Relaxed structures from a DFT study of these cases:
- the reaction N-H* + HfCp(NMe2)3 → N-Hf(NMe2)3* + CpH (HfCp(NMe2)3 = (cyclopentadienyl)tris(dimethylamido)hafnium) on amorphous Si3N4 with 4.3 NH2 and 4.3 NH per nm²
- the reaction HfCp(NMe2)3 → HfC11H23N3* (in which the surface's N-Si bond parts; HfCp(NMe2)3 = (cyclopentadienyl)tris(dimethylamido)hafnium) on amorphous Si3N4 with 4.3 NH2 and 4.3 NH per nm²
- (cyclopentadienyl)tris(dimethylamido)hafnium adsorbed on amorphous Si3N4 with 4.3 NH2 and 4.3 NH per nm²
- the reaction N-H* + HfCp(NMe2)3 → N-Hf(C5H5)(NMe2)2* + HNMe2 (HfCp(NMe2)3 = (cyclopentadienyl)tris(dimethylamido)hafnium) on amorphous Si3N4 with 4.3 NH2 and 4.3 NH per nm²

They can include metastable forms and reference structures, such as a clean host or a free molecule. Learned potentials proposed many of the starting structures, and made any amorphous part.

A slab (C11H51HfN49Si31), relaxed in r2SCAN+rVV10 with the first 39 atoms held:
143
Lattice="10.7284 0 0 0.5929 10.8538 0 0 0 32.5" pbc="T T F"
H 2.188 4.547 6
H 5.754 2.33 6.18
H 10.494 4.26 6.169
H 3.997 7.335 6.398
H 6.981 8.052 6.418
H 3.483 2.948 6.589
H 6.258 10.457 6.727
H 5.228 4.858 6.786
Si 1.007 4.578 6.898
H 1.956 8.568 7.009
H 10.335 1.802 7.178
N 3.734 6.919 7.282
Si 5.192 1.868 7.478
N 3.711 2.662 7.536
N 8.811 6.255 7.483
H 2.967 10.382 7.474
N 5.474 0.144 7.553
H 8.732 0.884 7.606
H 11.187 8.916 7.608
N 0.959 6.191 7.706
Si 7.428 7.49 7.714
N 8.138 0.096 7.828
Si 4.791 5.75 7.882
Si 2.231 7.385 7.867
N 10.335 8.554 8.019
N 1.193 3.546 8.275
Si 10.277 6.88 8.401
N 3.258 10.443 8.433
Si 10.619 2.415 8.501
N 6.178 6.616 8.522
Si 6.696 0.455 8.708
N 6.376 2.136 8.839
Si 2.89 3.427 8.774
Si 9.291 9.658 8.783
Si 8.696 4.95 8.914
N 7.897 8.588 8.904
N 9.094 3.269 8.985
N 3.942 4.813 9.137
N 2.371 7.853 9.543
Si 2.214 0.777 9.618
N 0.49 1.084 9.57
Si 3.508 9.25 9.631
Si 7.551 2.989 9.763
N 9.796 5.963 9.775
N 7.286 4.708 9.949
N 3.064 2.232 10.019
N 5.031 8.671 10.03
Si 6.712 8.973 10.106
Si 6.452 6.225 10.221
N 7.009 10.672 10.293
N 9.575 10.451 10.39
N 3.331 10.53 10.822
Si 10.519 0.11 10.94
Si 3.938 5.047 10.852
Si 1.955 7.043 11.127
N 8.074 2.144 11.182
N 5.031 6.25 11.201
N 7.032 7.639 11.183
Si 7.715 0.405 11.269
N 2.328 5.301 11.327
Si 10.013 5.689 11.431
H 5.572 3.601 11.561
Si 4.761 7.904 11.623
Si 3.612 2.378 11.682
N 4.586 3.743 11.744
N 10.538 4.034 11.673
N 0.859 9.527 11.726
N 11.098 6.957 11.815
Si 9.54 2.658 12.112
N 3.068 7.961 12.14
N 10.53 1.247 12.272
Si 4.183 10.582 12.323
Si 1.399 4.208 12.368
N 4.527 1.143 12.501
N 8.687 5.856 12.487
N 2.181 2.666 12.611
Si 10.546 8.422 12.639
Si 7.895 7.366 12.688
N 5.189 9.22 12.716
H 6.165 9.506 12.722
H 8.198 5.025 12.789
N 7.247 0.26 12.932
Si 2.069 9.219 12.91
N 8.954 8.602 12.974
Si 1.257 1.327 13.285
H 8.188 10.195 13.294
N 2.806 10.707 13.364
Si 5.912 1.139 13.549
H 5.644 3.468 13.595
N 8.975 3.067 13.71
H 7.225 3.071 13.905
N 1.119 4.799 13.984
H 0.627 5.686 13.995
N 6.739 7.027 13.952
N 0.924 8.608 14.006
N 6.236 2.777 14.056
H 9.582 3.757 14.144
H 6.035 7.729 14.146
H 8.976 2.238 14.292
H 3.5 3.427 14.434
H 1.937 4.887 14.575
H 1.077 7.912 14.717
H 7.209 6.796 14.818
N 0.944 1.728 14.923
H 5.2 5.441 15.022
H 0.69 2.69 15.111
H 4.842 9.785 15.074
N 5.651 0.524 15.249
H 7.264 9.497 15.24
H 3.522 0.508 15.364
C 3.788 3.762 15.422
H 7.722 0.032 15.461
H 0.406 1.073 15.473
C 4.964 10.728 15.611
C 4.669 4.823 15.738
C 7.334 10.482 15.713
H 8.734 5.157 15.951
H 9.428 2.904 16.156
Hf 5.767 2.668 16.442
C 3.341 3.18 16.632
H 2.649 2.354 16.689
H 7.2 5.692 16.652
H 4.972 10.521 16.679
H 8.345 1.662 16.807
N 7.531 3.624 16.755
C 8.017 4.985 16.769
H 7.253 10.376 16.797
C 8.652 2.712 16.904
C 4.773 4.882 17.148
C 3.957 3.869 17.7
H 8.538 5.215 17.71
H 5.376 5.569 17.72
H 9.132 2.811 17.889
H 3.66 1.025 18.117
N 5.718 1.53 18.201
H 3.845 3.65 18.75
C 4.529 0.921 18.764
H 7.647 1.991 18.933
H 5.262 10.698 18.955
C 6.771 1.406 19.19
H 7.088 0.359 19.331
H 4.275 1.376 19.737
H 6.424 1.761 20.173
